Relaxed structures: TiPd5Cu2

Films of TiPd5Cu2 with (100) faces were cut to different thicknesses. Each has the bulk's composition, and bare surfaces. Indices refer to the conventional cell of the ordered crystal (I4/mmm). On the tetragonal axes of the simpler crystal in which Ti and Pd aren't told apart, (100) is of the type {110}. The in-plane lattice was held at the bulk's, and all atoms relaxed.

TiPd5Cu2 (I4/mmm), relaxed in PBEsol:
{"group": "I4/mmm", "cell": {"a": 3.939, "c": 14.182}, "sites": [["Cu", "4e", 0, 0, 0.2504], ["Pd", "2b", 0, 0, 0.5], ["Pd", "8g", 0, 0.5, 0.1306], ["Ti", "2a", 0, 0, 0]]}

The (100) surface of TiPd5Cu2 (I4/mmm), 3.9 Å film, relaxed in r2SCAN:
16
Lattice="14.2205 0 0 0 3.9711 0 0 0 14.969" pbc="T T F"
Pd 0 1.986 6.032
Pd 2.023 0 6.252
Pd 12.198 0 6.252
Cu 3.668 1.986 6.646
Cu 10.553 1.986 6.646
Pd 5.499 0 6.725
Pd 8.721 0 6.725
Ti 7.11 1.986 7.351
Ti 0 0 7.619
Pd 1.611 1.986 8.244
Pd 12.61 1.986 8.244
Cu 3.443 0 8.323
Cu 10.778 0 8.323
Pd 5.087 1.986 8.717
Pd 9.133 1.986 8.717
Pd 7.11 0 8.937

The (100) surface of TiPd5Cu2 (I4/mmm), 3.9 Å film, relaxed in PBEsol:
16
Lattice="14.1827 0 0 0 3.9387 0 0 0 14.969" pbc="T T F"
Pd 0 1.969 6.11
Pd 2.002 0 6.292
Pd 12.181 0 6.292
Cu 3.656 1.969 6.629
Cu 10.526 1.969 6.629
Pd 5.445 0 6.712
Pd 8.738 0 6.712
Ti 7.091 1.969 7.276
Ti 0 0 7.693
Cu 3.435 0 8.34
Cu 10.748 0 8.34
Pd 1.647 1.969 8.257
Pd 12.536 1.969 8.257
Pd 5.09 1.969 8.677
Pd 9.093 1.969 8.677
Pd 7.091 0 8.859

The (100) surface of TiPd5Cu2 (I4/mmm), 5.9 Å film, relaxed in r2SCAN:
24
Lattice="14.2205 0 0 0 3.9711 0 0 0 16.9381" pbc="T T F"
Pd 5.345 0 6.442
Pd 8.876 0 6.442
Cu 3.591 1.986 6.482
Cu 10.629 1.986 6.482
Pd 1.9 0 6.554
Pd 12.32 0 6.554
Pd 0 1.986 6.645
Ti 7.11 1.986 6.683
Ti 0 0 8.469
Cu 3.61 0 8.469
Pd 7.11 0 8.469
Cu 10.61 0 8.469
Pd 1.975 1.986 8.469
Pd 5.251 1.986 8.469
Pd 8.969 1.986 8.469
Pd 12.246 1.986 8.469
Pd 0 1.986 10.293
Ti 7.11 1.986 10.255
Pd 1.9 0 10.384
Pd 12.32 0 10.384
Pd 5.345 0 10.496
Pd 8.876 0 10.496
Cu 3.591 1.986 10.456
Cu 10.629 1.986 10.456

The (100) surface of TiPd5Cu2 (I4/mmm), 5.9 Å film, relaxed in PBEsol:
24
Lattice="14.1827 0 0 0 3.9387 0 0 0 16.9381" pbc="T T F"
Pd 5.316 0 6.475
Pd 8.867 0 6.475
Cu 3.575 1.969 6.501
Cu 10.608 1.969 6.501
Pd 1.874 0 6.575
Pd 12.309 0 6.575
Pd 0 1.969 6.636
Ti 7.091 1.969 6.678
Ti 0 0 8.469
Cu 3.592 0 8.469
Pd 7.091 0 8.469
Cu 10.591 0 8.469
Pd 1.947 1.969 8.469
Pd 5.243 1.969 8.469
Pd 8.939 1.969 8.469
Pd 12.235 1.969 8.469
Pd 0 1.969 10.302
Ti 7.091 1.969 10.26
Pd 1.874 0 10.363
Pd 12.309 0 10.363
Cu 3.575 1.969 10.437
Cu 10.608 1.969 10.437
Pd 5.316 0 10.463
Pd 8.867 0 10.463

The (100) surface of TiPd5Cu2 (I4/mmm), 7.9 Å film, relaxed in r2SCAN:
32
Lattice="14.2205 0 0 0 3.9711 0 0 0 18.9071" pbc="T T F"
Pd 1.959 0 6.465
Pd 5.437 0 6.474
Pd 8.784 0 6.474
Pd 12.261 0 6.465
Pd 0 1.986 6.508
Cu 3.673 1.986 6.516
Cu 10.547 1.986 6.516
Ti 7.11 1.986 6.839
Ti 0 0 8.215
Cu 3.625 0 8.376
Cu 10.596 0 8.376
Pd 1.936 1.986 8.398
Pd 12.284 1.986 8.398
Pd 7.11 0 8.604
Pd 5.25 1.986 8.55
Pd 8.97 1.986 8.55
Pd 0 1.986 10.303
Pd 1.86 0 10.357
Pd 12.36 0 10.357
Pd 5.174 0 10.509
Pd 9.047 0 10.509
Cu 3.485 1.986 10.531
Cu 10.735 1.986 10.531
Ti 7.11 1.986 10.692
Ti 0 0 12.068
Cu 3.437 0 12.391
Pd 7.11 0 12.399
Cu 10.783 0 12.391
Pd 1.673 1.986 12.433
Pd 5.151 1.986 12.442
Pd 9.07 1.986 12.442
Pd 12.547 1.986 12.433

The (100) surface of TiPd5Cu2 (I4/mmm), 7.9 Å film, relaxed in PBEsol:
32
Lattice="14.1827 0 0 0 3.9387 0 0 0 18.9071" pbc="T T F"
Pd 1.944 0 6.498
Pd 5.391 0 6.508
Pd 8.792 0 6.508
Pd 12.239 0 6.498
Pd 0 1.969 6.538
Cu 3.647 1.969 6.541
Cu 10.535 1.969 6.541
Ti 7.091 1.969 6.824
Ti 0 0 8.249
Cu 3.602 0 8.404
Cu 10.581 0 8.404
Pd 1.914 1.969 8.414
Pd 12.268 1.969 8.414
Pd 5.243 1.969 8.546
Pd 8.94 1.969 8.546
Pd 7.091 0 8.582
Pd 0 1.969 10.326
Pd 1.849 0 10.362
Pd 12.334 0 10.362
Pd 5.177 0 10.493
Pd 9.006 0 10.493
Cu 3.489 1.969 10.503
Cu 10.693 1.969 10.503
Ti 7.091 1.969 10.659
Ti 0 0 12.084
Cu 3.444 0 12.366
Pd 7.091 0 12.369
Cu 10.739 0 12.366
Pd 1.7 1.969 12.399
Pd 5.148 1.969 12.409
Pd 9.035 1.969 12.409
Pd 12.482 1.969 12.399

The (100) surface of TiPd5Cu2 (I4/mmm), 9.8 Å film, relaxed in r2SCAN:
40
Lattice="14.2205 0 0 0 3.9711 0 0 0 20.8762" pbc="T T F"
Pd 5.351 0 6.434
Pd 8.87 0 6.434
Pd 1.915 0 6.504
Pd 12.305 0 6.504
Cu 3.584 1.986 6.504
Cu 10.637 1.986 6.504
Pd 0 1.986 6.554
Ti 7.11 1.986 6.722
Ti 0 0 8.339
Cu 3.574 0 8.414
Cu 10.647 0 8.414
Pd 7.11 0 8.473
Pd 1.883 1.986 8.458
Pd 5.245 1.986 8.458
Pd 8.976 1.986 8.458
Pd 12.338 1.986 8.458
Pd 1.85 0 10.438
Pd 5.224 0 10.438
Pd 8.997 0 10.438
Pd 12.371 0 10.438
Pd 0 1.986 10.438
Cu 3.526 1.986 10.438
Ti 7.11 1.986 10.438
Cu 10.695 1.986 10.438
Pd 7.11 0 12.403
Pd 1.883 1.986 12.418
Pd 5.245 1.986 12.418
Pd 8.976 1.986 12.418
Pd 12.338 1.986 12.418
Ti 0 0 12.537
Cu 3.574 0 12.463
Cu 10.647 0 12.463
Ti 7.11 1.986 14.154
Pd 0 1.986 14.322
Pd 1.915 0 14.372
Pd 5.351 0 14.442
Pd 8.87 0 14.442
Pd 12.305 0 14.372
Cu 3.584 1.986 14.372
Cu 10.637 1.986 14.372

The (100) surface of TiPd5Cu2 (I4/mmm), 9.8 Å film, relaxed in PBEsol:
40
Lattice="14.1827 0 0 0 3.9387 0 0 0 20.8762" pbc="T T F"
Pd 1.902 0 6.541
Pd 5.317 0 6.478
Pd 8.866 0 6.478
Pd 12.281 0 6.541
Cu 3.57 1.969 6.536
Cu 10.613 1.969 6.536
Pd 0 1.969 6.592
Ti 7.091 1.969 6.73
Ti 0 0 8.368
Cu 3.561 0 8.441
Cu 10.622 0 8.441
Pd 7.091 0 8.475
Pd 1.876 1.969 8.475
Pd 5.237 1.969 8.473
Pd 8.945 1.969 8.473
Pd 12.306 1.969 8.475
Pd 1.844 0 10.438
Pd 5.225 0 10.438
Pd 8.957 0 10.438
Pd 12.339 0 10.438
Pd 0 1.969 10.438
Cu 3.524 1.969 10.438
Ti 7.091 1.969 10.438
Cu 10.658 1.969 10.438
Cu 3.561 0 12.435
Pd 7.091 0 12.401
Cu 10.622 0 12.435
Pd 1.876 1.969 12.401
Pd 5.237 1.969 12.403
Pd 8.945 1.969 12.403
Pd 12.306 1.969 12.401
Ti 0 0 12.508
Ti 7.091 1.969 14.147
Pd 1.902 0 14.336
Pd 12.281 0 14.336
Pd 0 1.969 14.284
Cu 3.57 1.969 14.34
Cu 10.613 1.969 14.34
Pd 5.317 0 14.398
Pd 8.866 0 14.398
